Relaxed point defects in CaNi4Zn2 (P42/mnm)

Each is one defect in a periodic cell, named by the atoms that it adds and removes. Nearby atoms may have rearranged, and its site needn't be the most stable one. Unless it was free, the lattice is the bulk crystal's, which may come from another functional.

One interstitial H atom (Ca4HNi16Zn8), relaxed in r2SCAN with the lattice free:
29
Lattice="0 0 -7.7166 -7.1161 0.0002 19.2916 -0.0002 7.1161 -19.2915" pbc="T T T"
Ni -0.672 4.509 -17.398
Ni -2.577 6.465 -17.402
Zn -1.95 5.149 -15.465
Ni -0.672 4.509 -13.533
Ni -2.577 6.465 -13.528
Ni -0.943 2.908 -11.607
Zn -1.972 5.142 -11.607
Ni -4.218 6.173 -11.607
Ni -0.966 2.891 -7.749
Ni -4.213 6.121 -7.749
Zn -1.6 1.606 -5.813
Ca -3.579 3.585 -5.804
Zn -5.582 5.588 -5.788
Ca -0.028 0.034 -3.89
Zn -1.6 1.606 -1.967
Ca -3.579 3.585 -1.977
Zn -5.582 5.588 -1.993
Ca -0.021 0.028 -0.032
Ni -2.885 0.973 -0.032
Ni -6.115 4.219 -0.032
H -4.546 4.552 -0.032
Ni -2.901 0.95 3.826
Zn -5.136 1.978 3.826
Ni -6.166 4.225 3.826
Ni -6.458 2.583 5.748
Ni -4.503 0.678 5.752
Zn -5.142 1.956 7.684
Ni -4.503 0.678 9.617
Ni -6.458 2.583 9.621
